Relaxed structures: amorphous SiO2/HfO2 with an oxide layer of 75% Sr and 25% Gd

Each slab has the added oxide between SiO2 below and HfO2 above. Learned potentials melted, quenched and relaxed it. DFT then relaxed only its middle, for up to 12 steps.

A slab (Gd2Hf24O105Si24Sr6), relaxed in r2SCAN:
161
Lattice="10.5 0 0 0 10.5 0 0 0 29" pbc="T T F"
O 4.413 2.258 5.17
O 3.94 5.146 5.221
O 2.058 3.404 5.359
O 4.41 7.723 5.475
O 2.868 0.084 5.631
O 1.858 6.798 5.63
O 5.436 10.142 5.562
Si 3.628 3.621 5.704
O 9.622 7.086 5.679
O 7.02 7.79 5.836
Si 4.308 0.776 5.919
O 0.536 1.276 5.868
Si 3.434 6.524 5.957
O 0.703 9.109 6.049
Si 5.616 8.594 6.126
O 10.113 3.799 6.2
Si 0.883 2.815 6.288
O 7.891 5.193 6.309
Si 0.564 7.515 6.307
Si 8.194 6.815 6.43
Si 1.424 10.497 6.368
O 8.135 2.381 7.021
Si 8.693 3.921 6.973
O 3.928 3.719 7.293
O 4.317 1.161 7.511
O 3.536 6.479 7.566
O 5.439 8.671 7.742
O 1.507 2.741 7.805
O 0.491 7.145 7.903
O 1.609 0.13 7.99
O 6.822 0.281 8.039
O 8.406 7.182 8.011
Si 4.563 2.6 8.248
Si 7.302 1.797 8.305
O 6.127 2.892 8.346
O 8.848 4.271 8.534
Si 1.221 1.483 8.792
O 10.105 1.407 8.867
Si 9.74 7.282 8.949
Si 6.03 9.64 8.893
Si 4.096 6.229 9.067
O 5.589 5.544 9.173
O 3.866 2.71 9.681
O 7.825 1.857 9.829
O 9.828 8.648 9.827
O 4.908 10.239 9.81
O 3.09 5.229 9.894
O 6.821 8.598 9.89
O 4.256 7.563 10.034
Si 9.072 4.574 10.084
O 9.8 6.033 10.05
O 1.683 1.413 10.33
Si 9.362 1.728 10.256
Sr 2.82 9.604 10.49
Si 3.603 3.914 10.73
Si 6.151 5.232 10.689
O 9.793 3.251 10.769
O 7.627 4.639 10.801
Si 5.632 8.103 10.907
O 9.482 0.492 11.273
O 5.04 4.293 11.418
Si 9.837 9.321 11.364
O 6.226 6.648 11.479
O 2.531 3.396 11.815
O 0.864 9.22 11.887
Si 2.096 1.784 11.973
O 3.352 0.835 12.193
O 5.352 8.912 12.225
O 8.832 8.781 12.451
O 0.932 1.557 13.009
Sr 7.361 7.434 13.578
Gd 4.76 0.022 13.736
Sr 9.145 1.638 13.766
O 9.46 4.098 14.097
Gd 1.066 9.365 14.122
O 3.173 8.794 14.174
O 6.627 1.066 14.594
Sr 1.332 4.792 14.625
O 6.931 5.001 14.643
O 4.149 6.403 14.704
O 0.25 7.295 14.685
O 5.688 8.599 14.939
O 3.43 3.786 15.138
Si 4.184 7.965 15.118
O 3.288 0.81 15.248
Si 8.384 4.454 15.221
O 10.205 0.139 15.356
Hf 5.094 4.854 15.539
O 8.136 3.104 16.137
O 8.925 5.58 16.283
Hf 6.753 1.627 16.436
Hf 3.421 2.264 16.451
O 5.351 3.069 16.558
Hf 10.368 7.038 16.574
O 3.896 8.292 16.704
O 1.01 8.739 16.851
O 1.361 5.788 17.009
O 1.598 2.944 17.055
O 5.33 5.818 17.2
Hf 10.195 10.262 17.247
O 8.111 0.302 17.264
O 5.206 0.49 17.294
Sr 6.382 8.779 17.265
O 8.928 8.368 17.36
Hf 2.684 9.134 18.013
O 1.519 0.372 18.062
Sr 8.751 4.179 18.409
O 9.911 1.754 18.526
O 3.461 2.169 18.725
Hf 1.363 2.297 18.838
O 6.805 2.058 18.852
O 10.16 6.605 18.885
Hf 1.656 5.779 18.996
O 6.885 7.228 19.109
O 2.47 7.567 19.081
Hf 8.276 0.839 19.244
Hf 4.993 1.044 19.192
Hf 5.394 5.813 19.167
Hf 8.758 7.864 19.357
O 0.431 4.116 19.515
O 9.805 9.665 19.472
O 3.739 9.968 19.547
O 3.457 4.939 19.557
O 6.736 4.573 19.666
O 6.897 9.914 19.65
O 1.647 0.697 21.25
O 5.149 0.695 21.247
O 8.649 0.695 21.247
O 1.647 5.948 21.257
O 5.147 5.946 21.252
O 8.652 5.945 21.255
O 1.65 3.422 21.45
O 5.149 3.421 21.448
O 8.652 3.42 21.447
O 1.65 8.67 21.447
O 5.151 8.669 21.444
O 8.654 8.668 21.447
Hf 3.399 4.536 21.74
Hf 6.901 4.534 21.738
Hf 10.4 4.536 21.741
Hf 3.4 9.784 21.732
Hf 6.903 9.783 21.732
Hf 10.401 9.784 21.734
Hf 1.649 1.948 22.835
Hf 5.149 1.946 22.833
Hf 8.65 1.946 22.834
Hf 1.65 7.201 22.84
Hf 5.151 7.199 22.836
Hf 8.652 7.198 22.838
O 3.402 0.653 23.203
O 6.9 0.654 23.201
O 10.397 0.652 23.206
O 3.405 5.905 23.212
O 6.898 5.906 23.207
O 10.398 5.903 23.215
O 3.399 3.094 23.263
O 6.9 3.094 23.261
O 10.4 3.093 23.263
O 3.399 8.347 23.26
O 6.902 8.346 23.259
O 10.402 8.345 23.263

A slab (Gd2Hf24O105Si24Sr6), relaxed in r2SCAN:
161
Lattice="10.5 0 0 0 10.5 0 0 0 29" pbc="T T F"
O 0.461 9.756 5.113
O 0.655 1.933 5.219
O 9.621 7.134 5.309
O 3.019 0.403 5.546
O 9.746 4.379 5.613
Si 1.363 0.512 5.723
Si 9.87 8.713 5.807
O 8.379 9.39 5.797
Si 10.28 2.947 6.204
O 5.738 10.232 6.226
Si 9.252 5.818 6.256
Si 4.124 10.233 6.604
O 8.962 2.128 6.742
O 7.651 5.815 6.662
O 4.944 6.432 6.74
O 3.642 8.702 6.664
Si 7.14 9.61 6.854
O 2.16 6.698 7.203
O 1.25 0.537 7.339
O 0.056 8.493 7.26
Si 3.674 7.267 7.375
O 0.745 3.134 7.519
Si 6.43 6.566 7.454
O 6.796 8.162 7.517
O 10.139 5.967 7.613
Si 0.728 7.141 7.855
O 7.773 0.113 7.967
O 4.055 0.388 8.097
Si 8.644 1.46 8.193
Si 0.999 1.764 8.376
O 10.068 1.27 8.982
O 6.143 5.999 8.976
O 3.961 7.389 8.97
O 7.894 2.484 9.255
O 2.181 1.75 9.421
O 1.052 7.771 9.365
Si 3.419 0.704 9.511
O 4.013 4.654 9.827
Si 4.751 6.134 9.804
O 3.06 9.711 10.121
O 4.517 1.642 10.208
Si 1.837 8.626 10.529
Si 4.492 3.258 10.649
Si 7.563 2.979 10.804
O 6.043 3.525 10.759
O 5.068 6.749 11.253
O 0.873 9.72 11.307
O 8.326 4.255 11.473
O 2.349 7.446 11.518
O 7.702 1.777 11.852
O 1.141 1.96 11.9
O 3.545 3.162 11.925
O 1.479 4.762 12.11
Sr 4.882 9.352 12.102
O 7.33 9.728 12.149
Sr 9.358 8.554 12.331
Si 1.288 0.422 12.485
Si 2.011 3.246 12.5
Si 2.089 6.221 12.67
Si 7.189 0.636 12.907
Si 7.896 5.074 12.858
Si 5.117 6.293 12.882
O 8.382 6.602 12.862
O 2.78 0.119 12.97
O 6.227 5.125 12.989
O 3.592 5.754 13.143
O 5.651 0.808 13.363
O 0.122 0.128 13.575
O 5.324 7.648 13.683
O 1.187 6.842 13.804
O 2.186 2.947 14.054
O 8.177 0.748 14.242
O 8.512 4.498 14.231
Gd 3.88 1.464 14.612
Si 9.528 10.489 14.839
O 9.352 8.875 14.902
Gd 8.66 6.643 15.29
O 5.743 2.745 15.619
Sr 1.796 4.686 15.662
Sr 8.18 2.856 15.892
Sr 1.402 8.238 15.974
Sr 5.048 8.077 16.078
O 3.387 10.405 16.114
O 9.945 0.778 16.154
O 6.817 6.396 16.338
O 10.423 6.119 16.38
O 3.17 6.535 16.44
O 3.339 2.62 16.571
Si 4.859 3.06 16.904
O 4.965 4.453 17.748
Hf 2.998 0.661 17.945
O 1.325 9.929 17.907
O 8.542 4.651 17.969
O 5.44 9.775 17.984
O 5.234 1.965 18.114
O 1.564 4.723 18.101
O 1.368 1.918 18.168
O 8.403 1.96 18.17
O 8.596 7.204 18.186
O 8.444 9.946 18.171
Hf 6.895 5.997 18.31
O 5.048 7.066 18.338
O 1.468 7.279 18.294
Hf 10.174 0.671 18.383
Hf 10.283 5.929 18.425
Hf 3.2 6.069 18.403
Hf 6.823 0.549 18.683
O 3.302 9.774 19.47
Hf 1.559 3.323 19.634
Hf 8.512 3.365 19.649
Hf 4.985 3.34 19.749
O 6.706 4.472 19.732
Hf 5.058 8.601 19.666
Hf 8.559 8.561 19.706
Hf 1.527 8.694 19.688
O 10.268 4.446 19.848
O 3.354 4.534 19.835
O 10.279 9.769 19.882
O 3.287 1.998 20.003
O 10.197 1.949 20.081
O 6.845 7.229 20.077
O 10.249 7.227 20.14
O 3.253 7.318 20.129
O 6.745 1.972 20.181
O 6.788 9.742 20.153
O 1.522 3.14 21.779
O 5.019 3.141 21.776
O 8.521 3.142 21.776
O 1.525 8.392 21.772
O 5.023 8.391 21.774
O 8.525 8.393 21.773
O 1.522 0.613 21.972
O 5.021 0.614 21.969
O 8.524 0.616 21.97
O 1.519 5.864 21.973
O 5.023 5.864 21.971
O 8.52 5.864 21.971
Hf 3.271 1.728 22.26
Hf 6.773 1.729 22.258
Hf 10.273 1.729 22.261
Hf 3.271 6.978 22.256
Hf 6.772 6.98 22.257
Hf 10.269 6.978 22.259
Hf 1.52 4.392 23.362
Hf 5.021 4.392 23.361
Hf 8.519 4.392 23.36
Hf 1.522 9.64 23.36
Hf 5.021 9.642 23.358
Hf 8.523 9.643 23.358
O 3.272 3.096 23.733
O 6.771 3.096 23.731
O 10.273 3.097 23.733
O 3.271 8.346 23.727
O 6.774 8.348 23.728
O 10.272 8.347 23.729
O 3.272 0.287 23.786
O 6.771 0.288 23.783
O 10.271 0.289 23.788
O 3.271 5.538 23.784
O 6.771 5.538 23.785
O 10.268 5.538 23.787

A slab (Gd2Hf24O105Si24Sr6), relaxed in r2SCAN:
161
Lattice="10.5 0 0 0 10.5 0 0 0 29" pbc="T T F"
O 3.448 8.718 5.05
O 0.634 7.739 5.204
O 6.03 9.548 5.179
O 8.596 8.468 5.538
O 4.009 0.845 5.646
O 7.993 0.663 5.811
Si 2.166 7.961 5.775
Si 4.506 9.771 5.761
O 9.42 3.087 5.929
O 9.349 5.873 6.021
O 2.666 6.396 6.002
Si 7.485 9.611 5.952
O 3.148 3.468 6.113
Si 9.773 7.464 6.094
O 10.472 0.589 6.195
Si 9.185 1.55 6.489
Si 3.411 1.947 6.708
Si 9.834 4.478 6.734
Si 2.521 4.906 6.71
O 0.948 4.583 6.883
O 1.863 9.152 6.89
Si 1.078 0.036 7.251
O 2.069 1.305 7.367
O 4.611 9.432 7.358
O 7.209 9.273 7.515
O 10.144 7.732 7.67
O 4.399 2.02 8.006
O 8.902 1.745 8.089
O 3.348 5.159 8.067
O 9.188 4.302 8.223
Si 5.838 8.989 8.313
O 0.243 10.16 8.591
O 5.655 7.423 8.701
Si 10.414 8.608 9.043
Si 9.428 2.928 9.105
O 0.486 2.586 9.495
Si 3.902 1.929 9.57
Si 3.437 4.923 9.679
O 5.696 9.779 9.7
O 9.004 8.897 9.847
O 5.05 5.162 9.908
O 2.605 0.937 10.046
O 3.309 3.333 10.052
Si 5.677 6.62 10.075
O 0.998 8.075 10.06
O 5.242 1.659 10.469
Si 1.087 1.512 10.569
O 8.755 3.106 10.579
O 2.485 5.716 10.619
O 7.21 6.476 10.61
Si 6.101 0.292 10.906
O 10.427 0.42 10.919
O 7.728 0.47 10.899
Si 9.062 10.023 11.014
O 4.847 7.338 11.295
Sr 0.689 6.488 11.816
Sr 3.006 9.265 11.763
O 1.389 2.122 12.043
Si 8.417 3.669 12.049
O 6.856 4.232 12.031
Si 7.388 5.814 12.067
O 8.956 5.291 12.221
O 5.535 10.38 12.316
O 9.054 9.225 12.426
Sr 4.731 2.995 12.864
Si 4.901 6.837 12.891
O 6.61 6.737 13.15
O 8.748 2.83 13.344
O 4.348 5.403 13.278
O 0.988 8.418 13.276
Si 1.329 1.312 13.503
O 2.664 0.406 13.633
O 0.04 0.377 13.695
O 4.285 8.083 13.654
Si 10.187 9.277 13.726
Sr 7.033 9.423 14.132
O 1.187 2.488 14.605
O 6.452 3.314 14.713
Si 7.992 2.772 14.877
O 9.305 8.937 14.997
O 3.992 2.641 15.144
O 7.78 1.199 15.252
Gd 3.453 9.252 15.38
O 5.337 10.129 15.592
Sr 4.644 5.18 15.779
O 8.726 3.648 16.021
Hf 2.39 2.335 16.12
Gd 5.683 1.629 16.231
O 3.619 7.339 16.523
O 2.802 0.498 16.827
O 2.742 4 17.038
Sr 8.735 0.091 17.397
O 7.098 2.268 17.857
Hf 8.576 3.772 18.049
O 9.992 2.245 18.137
O 7.529 5.611 18.123
O 7.473 8.583 18.101
O 10.138 8.752 18.244
O 10.03 5.43 18.282
O 4.893 5.455 18.282
O 4.447 2.049 18.358
O 4.859 9.12 18.358
Hf 3.772 7.309 18.489
Hf 8.804 7.189 18.64
Hf 3.516 0.096 18.778
Hf 3.493 4.037 18.889
O 2.456 8.731 19.059
O 2.495 5.878 19.231
O 1.757 0.564 19.527
O 7.177 0.302 19.697
Hf 6.166 2.013 19.748
O 1.822 3.469 19.745
O 7.334 3.722 19.849
Hf 6.321 5.504 19.837
Hf 6.364 8.982 19.759
Hf 0.662 9.177 19.834
Hf 0.382 2 19.882
Hf 0.688 5.311 19.875
O 4.946 7.24 20.239
O 7.53 7.191 20.206
O 10.284 7.219 20.288
O 9.941 0.234 20.372
O 4.704 0.343 20.363
O 4.845 3.801 20.364
O 9.916 3.773 20.385
O 0.744 2.015 21.983
O 5.994 2.005 21.984
O 0.746 5.503 21.978
O 5.995 5.507 21.981
O 0.746 9.007 21.983
O 5.997 9.001 21.984
O 3.469 2.005 22.177
O 8.717 2.01 22.175
O 3.47 5.504 22.174
O 8.72 5.507 22.171
O 3.47 9.004 22.174
O 8.722 9.01 22.177
Hf 4.585 0.254 22.468
Hf 9.834 0.26 22.467
Hf 4.585 3.756 22.467
Hf 9.837 3.759 22.465
Hf 4.588 7.254 22.467
Hf 9.837 7.256 22.462
Hf 2 2.006 23.566
Hf 7.251 2.007 23.567
Hf 2.001 5.504 23.563
Hf 7.254 5.505 23.565
Hf 2.002 9.003 23.565
Hf 7.252 9.005 23.566
O 0.708 0.262 23.936
O 5.957 0.255 23.937
O 0.709 3.762 23.94
O 5.96 3.759 23.937
O 0.71 7.255 23.934
O 5.96 7.256 23.941
O 3.148 0.253 23.99
O 8.398 0.258 23.992
O 3.151 3.755 23.991
O 8.401 3.757 23.99
O 3.15 7.254 23.991
O 8.402 7.255 23.987

A slab (Gd2Hf24O105Si24Sr6), relaxed in r2SCAN:
161
Lattice="10.5 0 0 0 10.5 0 0 0 29" pbc="T T F"
O 0.962 0.732 5.23
O 6.463 9.793 5.176
O 8.982 10.395 5.237
O 8.366 7.775 5.414
O 3.79 0.089 5.458
O 9.45 2.54 5.478
O 7.145 3.904 5.557
Si 9.97 1.032 5.837
O 9.337 5.275 5.787
Si 7.912 9.303 5.755
O 4.889 5.607 5.86
O 4.597 8.189 5.904
Si 5.062 9.721 6.014
Si 2.286 0.317 6.094
O 4.737 3.018 6.1
Si 8.681 3.822 6.125
Si 5.747 4.28 6.292
Si 9.066 6.73 6.469
Si 4.341 6.861 6.765
O 0.046 7.358 6.799
O 1.889 9.407 6.806
O 2.49 1.681 6.967
O 2.732 6.909 7.111
Si 3.699 2.698 7.29
Si 1.471 7.931 7.363
O 7.829 9.237 7.389
O 9.979 0.842 7.453
O 5.452 10.163 7.553
O 8.748 3.639 7.745
O 8.011 6.479 7.729
O 3.157 4.156 7.83
O 6.177 4.528 7.843
O 5.326 6.929 8.075
Si 6.609 5.971 8.449
Si 6.807 9.943 8.444
O 4.516 2.015 8.509
O 0.675 4.201 8.469
O 7.664 0.781 8.879
Si 9.307 0.784 8.908
O 1.311 8.287 8.942
Si 9.696 3.734 9.071
Si 2.135 4.017 9.067
O 9.797 9.933 9.623
O 9.794 2.157 9.657
O 2.412 2.51 9.837
O 6.308 9.278 9.824
O 6.816 5.938 10.022
Si 4.025 2.058 10.051
O 2.512 5.105 10.165
Si 0.656 9.142 10.175
O 9.239 4.57 10.333
O 4.597 0.705 10.783
O 4.511 3.404 10.917
O 1.471 10.251 11.037
Si 5.541 9.868 11.144
O 0.202 8.068 11.271
Sr 8.654 6.923 11.363
Sr 6.992 4.021 11.452
Si 3.379 4.579 11.458
O 4.721 8.634 11.775
Sr 0.727 2.077 11.931
O 4.154 5.942 11.851
O 6.731 10.263 12.155
O 2.366 3.937 12.488
Si 4.16 7.38 12.659
O 9.039 0.992 12.942
O 8.039 5.401 13.146
Gd 1.061 9.298 13.115
O 2.714 7.802 13.214
Si 7.618 0.383 13.38
Sr 1.191 5.806 13.668
O 9.976 7.786 13.737
O 6.638 1.672 13.82
O 5.216 6.943 13.837
O 1.421 0.821 13.926
O 5.571 4.15 13.871
O 10.1 4.085 14.191
Si 8.712 4.859 14.507
O 7.863 9.753 14.55
Si 5.012 5.538 14.666
Si 6.378 2.996 14.751
O 3.42 5.285 14.909
Sr 9.963 1.736 15.125
O 7.822 3.59 15.161
Hf 9.053 8.254 15.324
Sr 3.105 1.453 15.57
O 8.83 6.098 15.626
O 0.065 9.371 15.886
O 5.481 2.554 15.994
O 5.835 5.638 16.026
O 0.849 6.196 16.253
O 1.653 3.19 16.363
Hf 2.415 5.095 16.661
O 3.614 6.687 17.5
Hf 9.877 5.94 17.626
O 9.182 7.952 17.587
O 9.541 0.715 17.733
O 9.301 4.045 17.68
O 4.236 0.976 17.753
O 3.975 4.105 17.774
Hf 0.22 9.446 17.946
O 1.627 0.413 18
Hf 5.405 2.543 18.044
Hf 5.515 5.849 17.983
Gd 0.401 2.516 18.151
O 7.636 6.039 18.185
O 1.371 4.892 18.525
O 7.233 2.119 18.592
O 1.554 8.173 18.709
O 7.151 9.657 18.946
O 6.157 4.254 19.034
O 5.76 7.521 18.996
Hf 8.331 0.632 19.343
Hf 3.078 0.753 19.341
Hf 8.128 4.151 19.341
Hf 3.374 7.694 19.262
Hf 7.779 7.833 19.28
Hf 2.898 4.095 19.531
O 1.85 2.402 19.701
O 9.407 5.883 19.79
O 9.608 9.453 19.802
O 4.325 2.438 19.869
O 9.392 2.513 19.916
O 3.988 5.838 19.921
O 3.96 9.504 19.864
O 2.975 0.691 21.511
O 8.229 0.696 21.497
O 2.976 4.18 21.518
O 8.229 4.192 21.497
O 2.978 7.678 21.511
O 8.231 7.69 21.494
O 0.253 0.692 21.706
O 5.499 0.692 21.695
O 0.254 4.19 21.71
O 5.501 4.19 21.7
O 0.257 7.693 21.701
O 5.502 7.688 21.691
Hf 4.381 2.44 21.997
Hf 9.638 2.442 21.989
Hf 4.384 5.938 21.996
Hf 9.639 5.942 21.985
Hf 4.386 9.438 21.988
Hf 9.641 9.442 21.986
Hf 1.721 0.688 23.098
Hf 6.97 0.693 23.08
Hf 1.719 4.187 23.102
Hf 6.973 4.193 23.082
Hf 1.721 7.687 23.096
Hf 6.972 7.692 23.077
O 8.261 5.946 23.449
O 8.26 9.443 23.447
O 0.569 2.439 23.526
O 3.012 2.433 23.475
O 5.821 2.442 23.516
O 8.26 2.446 23.454
O 0.569 5.942 23.522
O 3.011 5.937 23.47
O 5.821 5.945 23.516
O 0.57 9.44 23.523
O 3.013 9.434 23.459
O 5.821 9.442 23.509

A slab (Gd2Hf24O105Si24Sr6), relaxed in r2SCAN:
161
Lattice="10.5 0 0 0 10.5 0 0 0 29" pbc="T T F"
O 3.967 4.629 5.081
O 3.258 1.998 5.317
O 1.226 3.705 5.373
O 4.621 7.228 5.414
Si 2.859 3.557 5.676
O 6.643 5.344 5.744
Si 5.016 5.669 5.828
O 9.648 1.973 6.145
O 9.304 4.615 6.124
O 6.356 9.007 6.079
O 3.869 9.921 6.133
O 8.404 7.239 6.182
Si 4.815 8.59 6.348
O 8.76 9.915 6.306
Si 10.417 3.417 6.355
Si 8.084 5.656 6.509
Si 3.644 0.997 6.563
Si 7.81 8.662 6.711
Si 8.967 0.831 7.093
O 5.014 1.647 7.152
O 2.965 3.715 7.288
O 4.716 5.544 7.406
O 2.458 1.23 7.705
O 7.546 1.38 7.652
O 0.539 3.223 7.874
O 4.599 8.04 7.878
O 8.011 5.58 8.138
O 2.336 6.853 8.062
Si 2.073 2.758 8.24
Si 6.07 1.26 8.299
Si 3.93 6.607 8.304
O 7.625 8.585 8.344
O 9.85 0.458 8.388
O 5.637 10.237 8.667
O 10.43 6.488 8.862
O 0.984 8.976 8.953
Si 1.267 7.38 9.149
Si 9.105 5.615 9.338
Si 6.492 9.075 9.422
O 5.966 2.195 9.607
Si 0.16 10.234 9.582
O 2.459 3.189 9.726
O 9.339 4.021 9.73
O 4.114 5.989 9.771
O 5.829 7.855 10.115
O 0.902 0.874 10.528
O 8.337 6.208 10.607
O 1.765 7.277 10.704
O 9.628 9.557 10.673
O 7.074 9.94 10.687
O 8.606 1.476 10.808
Gd 6.023 5.921 10.843
Si 8.884 3.069 10.951
Si 5.944 2.615 11.16
Si 2.984 3.616 11.186
O 4.635 3.641 11.267
O 7.326 3.587 11.368
Si 8.422 10.458 11.365
O 2.391 4.98 11.807
O 10.211 3.022 11.932
Si 0.863 1.734 11.963
Si 2.381 6.585 12.046
O 2.332 2.449 12.122
Sr 9.062 7.593 12.311
O 5.84 1.597 12.362
O 3.868 7.004 12.618
O 6.55 7.333 12.667
O 8.381 10.006 12.901
O 1.243 7.048 13.154
O 0.491 0.981 13.303
O 5.512 5.109 13.507
Si 5.301 6.718 13.495
Sr 5.926 9.92 13.568
Gd 5.469 2.868 14.387
O 9.616 7.041 14.64
Si 0.698 6.651 14.737
Sr -0.001 3.177 14.806
Sr 10.127 9.828 14.793
O 3.907 1.505 14.867
O 1.226 5.154 14.94
O 5.249 7.414 14.932
O 6.894 1.273 14.998
Sr 7.366 5.874 15.829
Sr 3.458 6.02 15.824
O 1.497 7.572 15.818
O 1.659 10.059 16.01
O 5.267 4.183 16.15
O 8.688 3.798 16.191
Hf 2.807 1.067 16.399
Si 7.014 0.584 16.452
O 8.307 10.056 16.47
O 1.431 2.476 16.655
O 5.674 10.155 16.708
O 7.014 1.813 17.608
Hf 1.582 8.726 17.626
O 10.318 7.288 17.836
O 6.966 7.515 17.838
O 3.705 7.699 17.832
O 3.726 2.297 17.873
O 3.359 4.892 17.92
O 6.984 4.745 18.047
Hf 5.139 3.839 18.106
Hf 8.662 3.65 18.168
O 0.027 4.405 18.19
Hf 8.902 8.806 18.178
O 0.045 9.82 18.198
O 2.915 10.304 18.194
Hf 5.39 8.887 18.281
Hf 1.82 3.614 18.354
O 7.434 9.853 18.995
Hf 3.575 1.129 19.54
Hf 10.492 6.176 19.505
Hf 6.99 6.274 19.516
Hf 3.427 6.418 19.485
Hf 6.925 1.125 19.581
O 5.166 5.252 19.596
O 5.151 10.411 19.592
O 8.718 5.183 19.667
O 1.766 7.757 19.734
O 8.5 2.386 19.779
O 1.787 5.205 19.773
O 1.953 2.396 19.886
O 5.289 2.472 19.86
O 8.768 7.7 19.933
O 5.291 7.71 19.965
O 3.503 1.295 21.592
O 7 1.297 21.59
O 10.498 1.295 21.587
O 0.001 6.544 21.588
O 3.502 6.545 21.59
O 6.996 6.546 21.592
O 0.002 3.82 21.783
O 3.504 3.822 21.783
O 6.997 3.823 21.784
O 0.001 9.072 21.782
O 3.503 9.072 21.784
O 6.999 9.074 21.782
Hf 1.753 2.706 22.07
Hf 5.25 2.705 22.075
Hf 8.749 2.706 22.072
Hf 1.751 7.958 22.069
Hf 5.251 7.955 22.073
Hf 8.75 7.957 22.072
Hf 0.002 0.045 23.172
Hf 3.503 0.041 23.174
Hf 7.001 0.043 23.174
Hf 0.002 5.292 23.171
Hf 3.502 5.292 23.174
Hf 7 5.291 23.176
O 1.747 1.338 23.544
O 8.753 1.336 23.547
O 1.748 6.586 23.541
O 5.251 6.585 23.548
O 8.752 6.583 23.542
O 5.255 1.336 23.55
O 1.754 4.144 23.598
O 5.249 4.142 23.605
O 8.75 4.142 23.598
O 1.753 9.396 23.596
O 5.252 9.393 23.601
O 8.75 9.394 23.598

A slab (Gd2Hf24O105Si24Sr6), relaxed in r2SCAN:
161
Lattice="10.5 0 0 0 10.5 0 0 0 29" pbc="T T F"
O 2.502 4.258 5.079
O 5.231 5.897 5.301
O 10.445 3.09 5.497
Si 3.899 4.96 5.729
O 7.493 2.953 5.923
O 7.966 6.501 5.958
Si 1.437 3.488 6.092
O 4.702 3.563 6.056
Si 9.06 3.06 6.438
Si 6.396 6.218 6.445
O 0.376 6.528 6.471
O 3.147 6.063 6.701
O 2.119 2.193 6.756
Si 6.14 3.351 6.805
Si 9.309 6.097 6.841
O 9.16 4.525 7.082
O 5.918 7.503 7.301
O 6.425 4.864 7.382
Si 1.668 5.991 7.391
O 9.197 1.808 7.471
O 1.319 4.409 7.452
O 5.834 2.175 7.875
O 5.696 10.062 8.039
O 3.481 0.656 8.121
Si 2.323 1.757 8.309
O 9.209 6.753 8.289
Si 5.029 0.92 8.539
Si 6.169 8.598 8.46
O 7.749 8.847 8.652
O 0.892 1.212 8.83
O 1.892 6.64 8.871
Si 9.854 1.72 8.954
O 3.057 2.828 9.319
Si 8.963 8.02 9.301
O 9.931 3.216 9.625
O 10.352 8.771 9.562
O 8.986 0.838 9.932
O 5.643 8.306 9.992
O 4.915 1.195 10.196
O 5.296 3.821 10.432
Si 1.822 6.132 10.41
Si 4.173 2.686 10.483
O 1.386 4.605 10.467
O 2.349 8.955 10.545
O 6.501 6.077 10.842
O 8.298 7.803 10.804
Si 0.226 3.637 10.946
Si 0.79 8.693 10.907
O 3.28 5.978 11.152
Si 6.725 7.639 11.156
O 0.824 7.064 11.268
Si 6.072 4.713 11.535
Gd 4.067 9.328 11.622
O 0.897 2.336 11.733
O 3.511 2.799 11.956
O 9.817 4.437 11.98
O 7.271 3.853 12.144
Sr 8.836 0.803 12.22
O 0.224 9.525 12.164
O 2.762 0.408 12.425
O 6.149 8.381 12.454
Si 2.259 1.945 12.572
Si 3.651 5.8 12.715
O 5.124 5.158 12.789
Si 8.593 4.348 13.046
O 3.508 7.386 13.149
O 8.386 5.731 13.788
O 8.814 2.998 13.92
O 2.857 4.986 13.892
Gd 1.304 10.071 14.097
O 1.957 2.044 14.152
O 7.255 0.4 14.426
O 9.852 0.405 14.504
Si 2.982 7.82 14.676
O 3.605 9.304 14.671
O 1.388 7.889 14.808
Sr 6.037 8.898 15.024
Si 8.532 0.075 15.361
Sr 6.946 2.913 15.515
Si 3.237 5.086 15.517
Sr 9.742 6.717 15.493
Sr 10.472 2.694 15.617
O 3.652 6.693 15.64
O 8.47 9.062 16.013
Sr 3.425 1.658 16.12
O 4.563 4.275 16.056
O 1.848 4.6 16.249
O 1.525 0.133 16.339
O 8.704 4.479 16.33
O 5.259 0.219 16.674
O 8.584 0.966 16.748
O 10.324 8.484 17.923
O 6.709 3.349 18.014
O 10.37 5.827 18.026
O 6.765 5.936 17.964
O 3.351 8.531 18.011
Hf 1.562 9.682 18.013
O 3.352 3.257 18.118
O 10.393 3.27 18.099
Hf 8.541 4.726 18.201
O 3.308 5.78 18.153
O 6.793 8.912 18.219
Hf 8.725 9.818 18.152
Hf 5.064 4.758 18.289
Hf 1.564 4.638 18.354
Hf 4.892 9.879 18.373
O 2.998 0.502 18.655
O 0.146 0.366 18.837
O 8.3 0.94 19.391
O 5.27 0.967 19.578
Hf 10.138 2.07 19.619
Hf 6.823 2.208 19.64
Hf 3.296 7.231 19.615
Hf 10.335 7.242 19.587
Hf 6.82 7.329 19.561
Hf 3.466 2.113 19.674
O 8.546 6.219 19.732
O 5.106 6.163 19.799
O 1.549 6.034 19.876
O 1.571 3.123 20.031
O 8.545 3.435 20.04
O 1.576 8.602 20.02
O 8.665 8.715 20.006
O 5.063 3.488 20.062
O 5.009 8.634 20.107
O 3.312 2.242 21.716
O 6.814 2.245 21.715
O 10.315 2.242 21.716
O 3.314 7.493 21.719
O 6.817 7.494 21.718
O 10.316 7.493 21.718
O 3.319 4.769 21.912
O 6.82 4.771 21.91
O 10.321 4.77 21.912
O 3.318 10.018 21.912
O 6.819 10.019 21.909
O 10.319 10.018 21.912
Hf 1.569 3.654 22.202
Hf 5.069 3.655 22.199
Hf 8.569 3.656 22.2
Hf 1.568 8.905 22.203
Hf 5.068 8.906 22.201
Hf 8.568 8.906 22.202
Hf 3.319 0.991 23.3
Hf 6.82 0.992 23.298
Hf 10.319 0.991 23.3
Hf 3.321 6.239 23.302
Hf 6.821 6.24 23.301
Hf 10.321 6.241 23.302
O 1.565 2.284 23.675
O 5.066 2.285 23.671
O 8.566 2.285 23.671
O 1.572 5.092 23.727
O 5.072 5.094 23.726
O 8.57 5.094 23.725
O 1.566 7.534 23.677
O 5.067 7.535 23.674
O 8.569 7.535 23.675
O 1.57 10.343 23.726
O 5.071 10.344 23.725
O 8.569 10.344 23.725
